Relaxed structures: Pnma PtSi(100) on I-42m Zr3GeO8(101)

4 cells of PtSi(100) on 3 of Zr3GeO8(101), with [021] along [1-3-1]; the film is strained by +4.2% and −2.3% in the plane and −0.9% along its normal. The learned potential PET-MAD placed the film on the substrate, for up to three pairs of terminations. DFT then relaxed up to 6 Å on each side of the interface, with the rest of the substrate held and the rest of the film rigid, and the same atoms of each slab alone.

The interface (12 Ge, 96 O, 40 Pt, 40 Si and 36 Zr atoms), relaxed in r2SCAN+rVV10:
224
Lattice="7.5133 5.7962 0 -7.5133 5.7962 0 0 0 46.08" pbc="T T F"
O 1.061 2.664 7.046
O -1.444 8.46 7.046
O 3.565 8.46 7.046
Ge -2.949 3.693 7.984
Ge 2.06 3.693 7.984
Ge -0.445 9.489 7.984
O -3.428 5.371 8.169
O 1.581 5.371 8.169
O 6.59 5.371 8.169
O -5.923 6.124 8.252
O -0.914 6.124 8.252
O 4.095 6.124 8.252
Zr 0.092 1.469 8.587
O -1.339 3.428 8.606
O 3.669 3.428 8.606
Zr -2.413 7.265 8.587
Zr 2.596 7.265 8.587
O 1.165 9.224 8.606
O -3.894 3.191 9.556
O 1.115 3.191 9.556
O -1.39 8.987 9.556
Zr -5.028 5.171 9.715
Zr -0.019 5.171 9.715
Zr 4.989 5.171 9.715
O -1.487 1.213 10.012
O -3.991 7.009 10.012
O 1.017 7.009 10.012
O -6.466 6.597 10.688
O -1.457 6.597 10.688
O 3.552 6.597 10.688
Zr -2.447 2.693 10.985
Zr 2.562 2.693 10.985
Zr 0.057 8.489 10.985
O -0.946 4.005 11.33
O 4.063 4.005 11.33
O 1.558 9.801 11.33
O -3.559 4.852 11.53
O 1.45 4.852 11.53
O -1.055 10.649 11.53
Ge -0.013 0.372 12.049
Ge -2.518 6.168 12.049
Ge 2.491 6.168 12.049
O -1.069 1.692 12.613
O -3.573 7.489 12.613
O 1.435 7.489 12.613
O 1.519 2.541 12.706
O -0.985 8.337 12.706
O 4.023 8.337 12.706
Zr 0 3.825 13.183
Zr -2.504 9.621 13.183
Zr 2.504 9.621 13.183
O -6.444 5.799 13.423
O -1.435 5.799 13.423
O 3.573 5.799 13.423
O -4.023 5.339 14.142
O 0.986 5.339 14.142
O 5.994 5.339 14.142
Zr -5.009 7.264 14.313
Zr 0 7.264 14.313
Zr 5.009 7.264 14.313
O -1.519 3.392 14.483
O 3.49 3.392 14.483
O 0.985 9.188 14.483
O 1.069 2.933 15.202
O -1.435 8.729 15.202
O 3.573 8.729 15.202
Zr -2.504 4.907 15.442
Zr 2.504 4.907 15.442
Zr 0 10.703 15.442
O -5.994 6.191 15.92
O -0.986 6.191 15.92
O 4.023 6.191 15.92
O -1.069 1.243 16.012
O -3.573 7.039 16.012
O 1.435 7.039 16.012
Ge 0 2.55 16.571
Ge -2.504 8.346 16.571
Ge 2.504 8.346 16.571
O -1.069 3.857 17.131
O 3.94 3.857 17.131
O 1.435 9.653 17.131
O -3.49 4.705 17.223
O 1.519 4.705 17.223
O -0.986 10.501 17.223
Zr -5.009 5.989 17.701
Zr 0 5.989 17.701
Zr 5.009 5.989 17.701
O 1.069 2.167 17.94
O -1.435 7.963 17.94
O 3.573 7.963 17.94
O -1.519 1.707 18.659
O -4.023 7.503 18.659
O 0.986 7.504 18.659
Zr -2.504 3.632 18.83
Zr 2.504 3.632 18.83
Zr 0 9.428 18.83
O -6.528 5.556 19.001
O -1.519 5.556 19.001
O 3.49 5.556 19.001
O -3.966 5.093 19.661
O 1.061 5.07 19.742
O 6.048 5.08 19.657
Zr 0.034 1.304 19.945
Zr 2.474 7.06 19.914
Zr -2.482 7.074 19.973
O 4.006 8.322 20.364
O 1.538 2.572 20.483
O -1.066 3.412 20.548
O -0.957 8.29 20.454
O 3.93 3.426 20.6
O 1.405 9.226 20.586
Ge -4.999 4.722 21.047
Ge 0.004 4.711 21.131
Ge 5.053 4.708 21.065
O -6.071 6.009 21.635
O 3.972 6.013 21.648
O 1.468 6.864 21.639
O -1.013 1.078 21.701
O -1.106 5.973 21.701
O -3.502 6.862 21.746
Zr -2.606 2.323 22.14
Zr 2.561 2.413 22.301
O -3.831 4.258 22.276
O -1.252 10.123 22.291
Zr -0.008 8.209 22.386
O 1.045 4.353 22.565
O -1.655 3.726 23.211
Zr 7.482 5.81 23.214
Zr 2.469 5.885 23.229
Zr -2.557 5.726 23.312
O 3.525 3.956 23.38
O 0.998 1.93 23.489
O 0.972 9.798 23.468
O -1.611 7.769 23.631
O 3.62 7.634 23.651
O 1.114 7.314 24.002
O -4.042 7.265 24.197
O -1.289 1.411 24.33
Zr -0.205 3.271 24.484
O -0.854 5.364 24.695
Zr 2.337 8.831 24.668
O -4.118 4.925 24.761
Zr -2.713 8.961 24.811
O 6.168 4.832 24.915
Si -4.521 6.36 25.562
Si 6.22 6.298 25.761
Si 2.711 5.495 26.11
Si -0.952 5.612 26.321
Pt 0.894 1.073 26.657
Pt -2.816 6.834 27.117
Pt -0.932 3.303 27.219
Pt 2.92 3.27 27.159
Pt 0.918 6.729 27.209
Pt 4.515 6.768 27.193
Pt -0.89 9.015 27.32
Pt 2.642 8.985 27.338
Si 0.935 10.527 27.668
Si -2.957 4.501 27.891
Si 1.008 4.471 28.008
Si 4.769 4.535 27.994
Si -0.904 1.531 28.895
Si -4.657 7.338 28.897
Si -0.868 7.336 28.984
Si 2.834 7.329 29.059
Pt -6.519 6.001 29.74
Pt -2.762 6.034 29.882
Pt -4.609 3.805 30.046
Pt -0.885 3.772 30.009
Pt 2.839 3.776 30.006
Pt 0.985 6.011 29.988
Pt 4.765 6.014 29.958
Pt -0.904 9.605 30.027
Si 0.974 2.484 30.819
Si -2.76 2.542 30.863
Si -2.787 8.334 30.854
Si 0.987 8.365 30.86
Si -4.675 5.48 31.724
Si -0.919 5.48 31.724
Si 2.838 5.48 31.724
Si 6.595 5.48 31.724
Pt 0.96 0.945 32.67
Pt -0.92 3.173 32.731
Pt 2.837 3.173 32.731
Pt -2.797 6.741 32.67
Pt 0.96 6.741 32.67
Pt 4.717 6.741 32.67
Pt -0.92 8.969 32.731
Pt 2.837 8.969 32.731
Si -2.798 4.434 33.677
Si 0.959 4.434 33.677
Si 4.715 4.434 33.677
Si 0.958 10.23 33.677
Si -0.928 1.593 34.56
Si -4.684 7.389 34.56
Si -0.928 7.389 34.56
Si 2.829 7.389 34.56
Pt -6.565 6.114 35.405
Pt -2.808 6.114 35.405
Pt 0.949 6.114 35.405
Pt 4.705 6.114 35.405
Pt -4.681 3.899 35.503
Pt -0.925 3.899 35.503
Pt 2.832 3.899 35.503
Pt -0.925 9.695 35.503
Si -2.801 2.588 36.52
Si 0.956 2.588 36.52
Si -2.801 8.384 36.52
Si 0.956 8.384 36.52
Si -4.682 5.444 37.413
Si -0.925 5.444 37.413
Si 2.831 5.444 37.413
Si 6.588 5.444 37.413
Pt 0.952 0.842 38.205
Pt -2.805 6.638 38.205
Pt 0.952 6.638 38.205
Pt 4.709 6.638 38.205
Pt -0.931 3.151 38.299
Pt 2.826 3.151 38.299
Pt -0.931 8.947 38.299
Pt 2.826 8.947 38.299
Si -2.808 4.371 39.06
Si 0.949 4.371 39.06
Si 4.705 4.371 39.06
Si 0.949 10.168 39.06

The strained slab of Pnma PtSi(100) alone (40 Pt and 40 Si atoms), relaxed in r2SCAN+rVV10:
80
Lattice="7.5133 5.7962 0 -7.5133 5.7962 0 0 0 25.92" pbc="T T F"
Si -4.499 5.551 6.521
Si -0.743 5.551 6.521
Si 3.014 5.551 6.521
Si 6.771 5.551 6.521
Pt 1.151 0.981 7.319
Pt -2.605 6.778 7.319
Pt 1.152 6.777 7.319
Pt 4.908 6.778 7.319
Pt -0.757 3.33 7.472
Pt 2.999 3.33 7.472
Pt -0.758 9.126 7.472
Pt 2.999 9.126 7.472
Si -2.654 4.516 8.25
Si 1.102 4.516 8.25
Si 4.859 4.516 8.25
Si 1.103 10.312 8.25
Si -1.005 1.559 9.136
Si -4.762 7.355 9.136
Si -1.006 7.355 9.136
Si 2.751 7.355 9.136
Pt -6.751 6.029 10.143
Pt -2.994 6.029 10.143
Pt 0.762 6.029 10.143
Pt 4.519 6.029 10.143
Pt -1.186 3.807 10.268
Pt 2.571 3.807 10.268
Pt -1.186 9.604 10.268
Pt 2.571 9.604 10.268
Si -3.001 2.529 11.108
Si 0.755 2.529 11.108
Si -3.001 8.325 11.108
Si 0.755 8.325 11.108
Si -4.686 5.485 11.983
Si -0.929 5.485 11.983
Si 2.828 5.485 11.983
Si 6.584 5.485 11.983
Pt 0.95 0.95 12.93
Pt -2.807 6.746 12.93
Pt 0.95 6.746 12.93
Pt 4.706 6.746 12.93
Pt -0.93 3.178 12.99
Pt 2.826 3.178 12.99
Pt -0.93 8.974 12.99
Pt 2.826 8.974 12.99
Si -2.808 4.439 13.936
Si 0.948 4.439 13.936
Si 4.705 4.439 13.936
Si 0.948 10.235 13.936
Si -0.938 1.597 14.82
Si -4.694 7.394 14.82
Si -0.938 7.394 14.82
Si 2.819 7.394 14.82
Pt -6.575 6.118 15.664
Pt -2.818 6.118 15.664
Pt 0.939 6.118 15.664
Pt 4.695 6.118 15.664
Pt -4.692 3.904 15.762
Pt -0.935 3.904 15.762
Pt 2.822 3.904 15.762
Pt -0.935 9.7 15.762
Si -2.811 2.593 16.779
Si 0.945 2.593 16.779
Si -2.811 8.389 16.779
Si 0.945 8.389 16.779
Si -4.692 5.448 17.672
Si -0.936 5.448 17.672
Si 2.821 5.448 17.672
Si 6.578 5.448 17.672
Pt 0.942 0.847 18.464
Pt -2.815 6.643 18.464
Pt 0.942 6.643 18.464
Pt 4.699 6.643 18.464
Pt -0.941 3.156 18.559
Pt 2.816 3.156 18.559
Pt -0.941 8.952 18.559
Pt 2.816 8.952 18.559
Si -2.818 4.376 19.32
Si 0.939 4.376 19.32
Si 4.695 4.376 19.32
Si 0.939 10.172 19.32

The interface (12 Ge, 96 O, 40 Pt, 40 Si and 36 Zr atoms), relaxed in r2SCAN+rVV10:
224
Lattice="7.5133 5.7962 0 -7.5133 5.7962 0 0 0 46.08" pbc="T T F"
O 1.464 1.524 7.139
O -1.04 7.32 7.139
O 3.969 7.32 7.139
O -4.061 4.842 7.472
O 0.948 4.842 7.472
O 5.957 4.842 7.472
Zr 0.291 3.009 7.803
Zr -2.214 8.805 7.803
Zr 2.795 8.805 7.803
O -1.32 4.409 8.475
O 3.689 4.409 8.475
Zr -5.052 6.253 8.506
Zr -0.043 6.253 8.506
Zr 4.965 6.253 8.506
O 1.185 10.205 8.475
O -0.934 1.756 8.969
O -3.439 7.552 8.969
O 1.57 7.552 8.969
O -3.574 2.845 9.43
O 1.434 2.845 9.43
O -1.07 8.641 9.43
Ge -2.403 4.138 9.829
Ge 2.606 4.138 9.829
Ge 0.102 9.935 9.829
O -3.531 5.363 10.386
O 1.478 5.363 10.386
O 6.487 5.363 10.386
O -5.987 6.179 10.396
O -0.978 6.179 10.396
O 4.031 6.179 10.396
Zr -0.011 1.646 10.908
Zr -2.515 7.442 10.908
Zr 2.494 7.442 10.908
O -1.388 3.606 11.16
O 3.621 3.606 11.16
O 1.116 9.402 11.16
O -4.046 3.163 11.936
O 0.963 3.163 11.936
O -1.542 8.959 11.936
Zr -4.994 5.104 12.064
Zr 0.015 5.104 12.064
Zr 5.024 5.104 12.064
O -1.521 1.228 12.215
O -4.026 7.024 12.215
O 0.983 7.024 12.215
O -6.444 6.565 12.94
O -1.435 6.565 12.94
O 3.573 6.565 12.94
Zr -2.504 2.743 13.18
Zr 2.504 2.743 13.18
Zr 0 8.539 13.18
O -0.986 4.027 13.657
O 4.023 4.027 13.657
O -3.573 4.875 13.75
O 1.435 4.875 13.75
O 1.519 9.823 13.657
O -1.069 10.671 13.75
Ge 0 0.386 14.309
Ge -2.504 6.182 14.309
Ge 2.504 6.182 14.309
O -1.069 1.692 14.868
O -3.573 7.489 14.868
O 1.435 7.489 14.868
O 1.519 2.541 14.961
O -0.985 8.337 14.961
O 4.023 8.337 14.961
Zr 0 3.825 15.438
Zr -2.504 9.621 15.438
Zr 2.504 9.621 15.438
O -6.444 5.799 15.678
O -1.435 5.799 15.678
O 3.573 5.799 15.678
O -4.023 5.339 16.397
O 0.986 5.339 16.397
O 5.994 5.339 16.397
Zr -5.009 7.264 16.568
Zr 0 7.264 16.568
Zr 5.009 7.264 16.568
O -1.519 3.392 16.738
O 3.49 3.392 16.738
O 0.985 9.188 16.738
O 1.069 2.933 17.457
O -1.435 8.729 17.457
O 3.573 8.729 17.457
Zr -2.504 4.907 17.697
Zr 2.504 4.907 17.697
Zr 0 10.703 17.697
O -5.994 6.191 18.175
O -0.986 6.191 18.175
O 4.023 6.191 18.175
O -1.069 1.243 18.267
O -3.573 7.039 18.267
O 1.435 7.039 18.267
Ge 0 2.55 18.826
Ge -2.504 8.346 18.826
Ge 2.504 8.346 18.826
O 3.94 3.846 19.392
O -1.067 3.858 19.37
O -3.507 4.685 19.447
O 1.434 9.646 19.393
O 1.542 4.726 19.492
O -0.984 10.514 19.485
Zr -0.007 5.985 19.925
Zr -5.005 6.002 19.973
Zr 4.999 5.973 19.974
O 1.099 2.191 20.176
O 3.527 7.918 20.207
O -1.442 7.994 20.203
O -1.497 1.681 20.862
O 0.894 7.534 20.948
O -4.017 7.492 20.969
Zr -2.511 3.576 21.06
Zr 2.517 3.611 21.115
Zr 0.018 9.489 21.071
O -1.532 5.55 21.2
O 3.543 5.49 21.336
O -6.52 5.584 21.284
O -3.959 4.974 21.901
O 1.126 5.121 21.949
O 6.112 5.147 22.013
Zr 2.464 7.033 22.126
Zr -2.443 7.054 22.236
Zr -0.058 1.322 22.305
O -1.086 3.46 22.597
O 1.506 2.597 22.717
O 4.088 8.089 22.703
O -1.112 8.562 22.784
O 1.426 9.2 22.833
O 3.932 3.355 23.021
Ge -0.089 4.765 23.163
Ge -5.011 4.74 23.288
Ge 5.418 4.325 23.413
O -0.825 6.277 23.644
O -5.954 6.09 23.9
O -3.431 6.737 23.904
O -1.04 1.293 24.033
O 1.872 6.922 24.031
Zr 2.612 2.072 24.389
Zr 0.25 7.918 24.439
O -3.882 4.096 24.546
O 4.397 5.477 24.456
O -0.604 10.07 24.543
Zr 4.778 7.763 24.598
O 0.552 4.164 24.668
Si 3.845 4.949 26
Si -0.262 10.5 26.128
Si -3.925 4.522 26.178
Si 0.064 4.513 26.213
Pt 2.172 3.468 26.945
Pt 1.572 9.161 26.923
Pt -1.936 3.395 27
Pt -3.957 6.777 27.112
Pt -0.115 6.833 27.087
Pt -2.127 9.257 27.07
Pt -0.116 1.064 27.175
Pt 3.706 7.01 27.178
Si -5.802 5.585 27.863
Si -2.012 5.665 27.876
Si 1.821 5.709 27.876
Si 5.514 5.7 27.997
Si -0.135 2.835 28.839
Si -0.193 8.587 28.81
Si -3.889 8.572 28.872
Si 3.589 8.661 28.91
Pt -2.037 4.135 29.806
Pt 1.72 4.127 29.77
Pt 1.686 9.923 29.793
Pt -0.183 6.35 29.906
Pt -3.917 6.354 29.934
Pt 3.566 6.364 29.933
Pt -2.043 9.918 29.865
Pt -0.192 0.568 29.951
Si -2.054 1.836 30.779
Si 1.719 1.831 30.762
Si -2.036 7.606 30.779
Si 1.688 7.618 30.774
Si -3.877 4.68 31.636
Si -0.12 4.68 31.636
Si 3.637 4.68 31.636
Si -0.12 10.476 31.636
Pt -0.121 1.19 32.642
Pt -1.998 3.419 32.582
Pt 1.759 3.419 32.582
Pt -3.878 6.987 32.642
Pt -0.121 6.987 32.642
Pt 3.635 6.987 32.642
Pt -1.998 9.215 32.582
Pt 1.759 9.215 32.582
Si -5.756 5.726 33.588
Si -1.999 5.726 33.588
Si 1.757 5.726 33.588
Si 5.514 5.726 33.588
Si -0.129 2.771 34.472
Si -3.885 8.567 34.472
Si -0.129 8.567 34.472
Si 3.628 8.567 34.472
Pt -2.009 4.046 35.316
Pt 1.748 4.046 35.316
Pt -2.009 9.842 35.316
Pt 1.747 9.842 35.316
Pt -0.126 0.465 35.414
Pt -3.883 6.261 35.414
Pt -0.126 6.261 35.414
Pt 3.631 6.261 35.414
Si -2.002 1.776 36.431
Si 1.754 1.776 36.431
Si -2.002 7.572 36.431
Si 1.754 7.572 36.431
Si -3.883 4.716 37.324
Si -0.127 4.716 37.324
Si 3.63 4.716 37.324
Si -0.127 10.512 37.324
Pt -2.006 3.522 38.116
Pt 1.751 3.522 38.116
Pt -2.006 9.318 38.116
Pt 1.751 9.318 38.116
Pt -0.132 1.212 38.211
Pt -3.888 7.008 38.211
Pt -0.132 7.008 38.211
Pt 3.625 7.008 38.211
Si -5.766 5.788 38.972
Si -2.009 5.788 38.972
Si 1.748 5.788 38.972
Si 5.504 5.788 38.972

The interface (12 Ge, 96 O, 40 Pt, 40 Si and 36 Zr atoms), relaxed in r2SCAN+rVV10:
224
Lattice="7.5133 5.7962 0 -7.5133 5.7962 0 0 0 44.8" pbc="T T F"
O -1.5 4.927 6.588
O 3.509 4.927 6.588
O 1.005 10.723 6.588
O -0.959 1.69 7.145
O -3.464 7.486 7.145
O 1.545 7.486 7.145
Zr -5.177 6.453 7.175
Zr -0.169 6.453 7.175
Zr 4.84 6.453 7.175
O -3.405 2.637 7.359
O 1.604 2.637 7.359
O -0.9 8.433 7.359
Ge -2.491 4.108 7.792
Ge 2.518 4.108 7.792
Ge 0.013 9.904 7.792
O -3.854 5.179 8.306
O 1.154 5.179 8.306
O 6.163 5.179 8.306
Zr -0.112 1.923 8.926
O -6.137 6.301 8.862
O -1.129 6.301 8.862
O 3.88 6.301 8.862
Zr -2.617 7.719 8.926
Zr 2.392 7.719 8.926
O -1.425 3.72 9.197
O 3.584 3.72 9.197
O 1.079 9.516 9.197
O -4.02 3.226 10.085
O 0.989 3.226 10.085
O -1.515 9.022 10.085
O -1.448 1.243 10.329
Zr -5.019 5.121 10.307
Zr -0.01 5.121 10.307
Zr 4.998 5.121 10.307
O -3.952 7.04 10.329
O 1.056 7.04 10.329
O -6.288 6.58 11.316
O -1.28 6.58 11.316
O 3.729 6.58 11.316
Zr -2.538 2.7 11.394
Zr 2.47 2.7 11.394
Zr -0.034 8.496 11.394
O -0.986 4.027 11.871
O 4.023 4.027 11.871
O 1.519 9.823 11.871
O -3.573 4.875 11.964
O 1.435 4.875 11.964
O -1.069 10.671 11.964
Ge 0 0.386 12.523
Ge -2.504 6.182 12.523
Ge 2.504 6.182 12.523
O -1.069 1.692 13.082
O -3.573 7.489 13.082
O 1.435 7.489 13.082
O 1.519 2.541 13.175
O -0.985 8.337 13.175
O 4.023 8.337 13.175
Zr 0 3.825 13.652
Zr -2.504 9.621 13.652
Zr 2.504 9.621 13.652
O -6.444 5.799 13.892
O -1.435 5.799 13.892
O 3.573 5.799 13.892
O -4.023 5.339 14.611
O 0.986 5.339 14.611
O 5.994 5.339 14.611
Zr -5.009 7.264 14.781
Zr 0 7.264 14.781
Zr 5.009 7.264 14.781
O -1.519 3.392 14.952
O 3.49 3.392 14.952
O 0.985 9.188 14.952
O 1.069 2.933 15.671
O -1.435 8.729 15.671
O 3.573 8.729 15.671
Zr -2.504 4.907 15.911
Zr 2.504 4.907 15.911
Zr 0 10.703 15.911
O -5.994 6.191 16.388
O -0.986 6.191 16.388
O 4.023 6.191 16.388
O -1.069 1.243 16.481
O -3.573 7.039 16.481
O 1.435 7.039 16.481
Ge 0 2.55 17.04
Ge -2.504 8.346 17.04
Ge 2.504 8.346 17.04
O -1.069 3.857 17.599
O 3.94 3.857 17.599
O 1.435 9.653 17.599
O -3.49 4.705 17.692
O 1.519 4.705 17.692
O -0.986 10.501 17.692
Zr -5.009 5.989 18.169
Zr 0 5.989 18.169
Zr 5.009 5.989 18.169
O 1.069 2.167 18.409
O -1.435 7.963 18.409
O 3.573 7.963 18.409
O -1.505 1.707 19.111
O -4.015 7.5 19.134
O 0.985 7.498 19.159
Zr -2.5 3.639 19.257
Zr 2.526 3.632 19.303
Zr 0 9.424 19.309
O -1.558 5.557 19.391
O -6.517 5.554 19.497
O 3.48 5.573 19.472
O -3.933 5.129 20.195
O 1.08 5.098 20.172
O 6.072 5.094 20.193
Zr -0.017 1.265 20.41
Zr -2.517 7.021 20.466
Zr 2.46 7.042 20.491
O 4.026 8.322 20.82
O 1.552 2.473 20.903
O -0.997 8.324 20.899
O -1.012 3.369 20.974
O 3.938 3.423 21.037
O 1.456 9.2 21.017
Ge -4.934 4.644 21.578
Ge 0.068 4.668 21.568
Ge 5.044 4.706 21.601
O -1.097 5.932 21.915
O 3.972 6.035 22.117
O -0.961 1.041 22.244
O -5.922 5.959 22.276
O -3.367 6.985 22.409
O 1.54 6.973 22.404
Zr -2.465 2.387 22.534
Zr 2.49 2.415 22.718
O -3.661 4.263 22.736
Zr -0.166 8.054 22.724
O 1.349 4.375 22.758
O -1.28 10.09 22.869
O -1.273 3.74 23.716
O 3.633 3.875 23.688
Zr -7.414 5.727 23.768
O 0.988 9.471 23.789
O 0.808 2.053 23.904
Zr -2.492 5.632 23.853
Zr 2.576 5.805 23.905
O 3.807 7.686 24.026
O -0.889 6.787 24.146
Si -0.165 3.065 24.84
Si 4.264 3.393 25.176
Si 0.767 9.065 25.41
Si 4.094 8.217 25.611
Pt -4.31 7.241 25.87
Pt -1.312 8.097 25.85
Pt -1.32 1.528 26.203
Pt 0.646 4.809 26.25
Pt -3.311 4.753 26.377
Pt 1.997 7.334 26.371
Pt 3.978 5.296 26.495
Pt 0.597 11.122 26.473
Si 2.41 3.496 26.938
Si -1.34 3.776 27.192
Si -1.469 9.994 27.191
Si 2.254 9.652 27.406
Si -3.38 6.696 28.026
Si 0.28 6.691 28.026
Si 0.338 1.119 28.195
Si 4.004 6.806 28.315
Pt -1.571 8.014 28.855
Pt 2.253 2.297 28.983
Pt -1.608 2.269 29.1
Pt 0.22 4.484 29.146
Pt -3.518 4.506 29.201
Pt 4.108 4.482 29.186
Pt 2.101 8.026 29.162
Pt 0.263 10.315 29.175
Si -5.344 5.817 30.028
Si -1.592 5.837 29.996
Si 2.147 5.687 30.066
Si 5.943 5.766 30.082
Si -3.405 2.832 30.907
Si 0.351 2.832 30.907
Si -3.405 8.628 30.907
Si 0.351 8.628 30.907
Pt -1.526 1.571 31.854
Pt -3.406 5.139 31.914
Pt 0.35 5.139 31.914
Pt 4.107 5.139 31.914
Pt -5.283 7.367 31.854
Pt -1.526 7.367 31.854
Pt 2.23 7.367 31.854
Pt 0.35 10.935 31.914
Si -1.528 3.878 32.86
Si 2.229 3.878 32.86
Si -1.528 9.674 32.86
Si 2.229 9.674 32.86
Si 0.343 0.923 33.744
Si -3.414 6.719 33.744
Si 0.343 6.719 33.744
Si 4.099 6.719 33.744
Pt -1.538 2.198 34.588
Pt 2.219 2.198 34.588
Pt -1.538 7.994 34.588
Pt 2.219 7.994 34.588
Pt -3.411 4.413 34.686
Pt 0.346 4.413 34.686
Pt 4.102 4.413 34.686
Pt 0.346 10.209 34.686
Si -5.287 5.724 35.703
Si -1.531 5.724 35.703
Si 2.226 5.724 35.703
Si 5.982 5.724 35.703
Si -3.412 2.868 36.596
Si 0.345 2.868 36.596
Si -3.412 8.664 36.596
Si 0.345 8.664 36.596
Pt -1.534 1.673 37.388
Pt -5.291 7.47 37.388
Pt -1.534 7.47 37.388
Pt 2.222 7.47 37.388
Pt -3.417 5.16 37.483
Pt 0.34 5.16 37.483
Pt 4.096 5.16 37.483
Pt 0.34 10.957 37.483
Si -1.537 3.94 38.244
Si 2.219 3.94 38.244
Si -1.537 9.736 38.244
Si 2.219 9.736 38.244
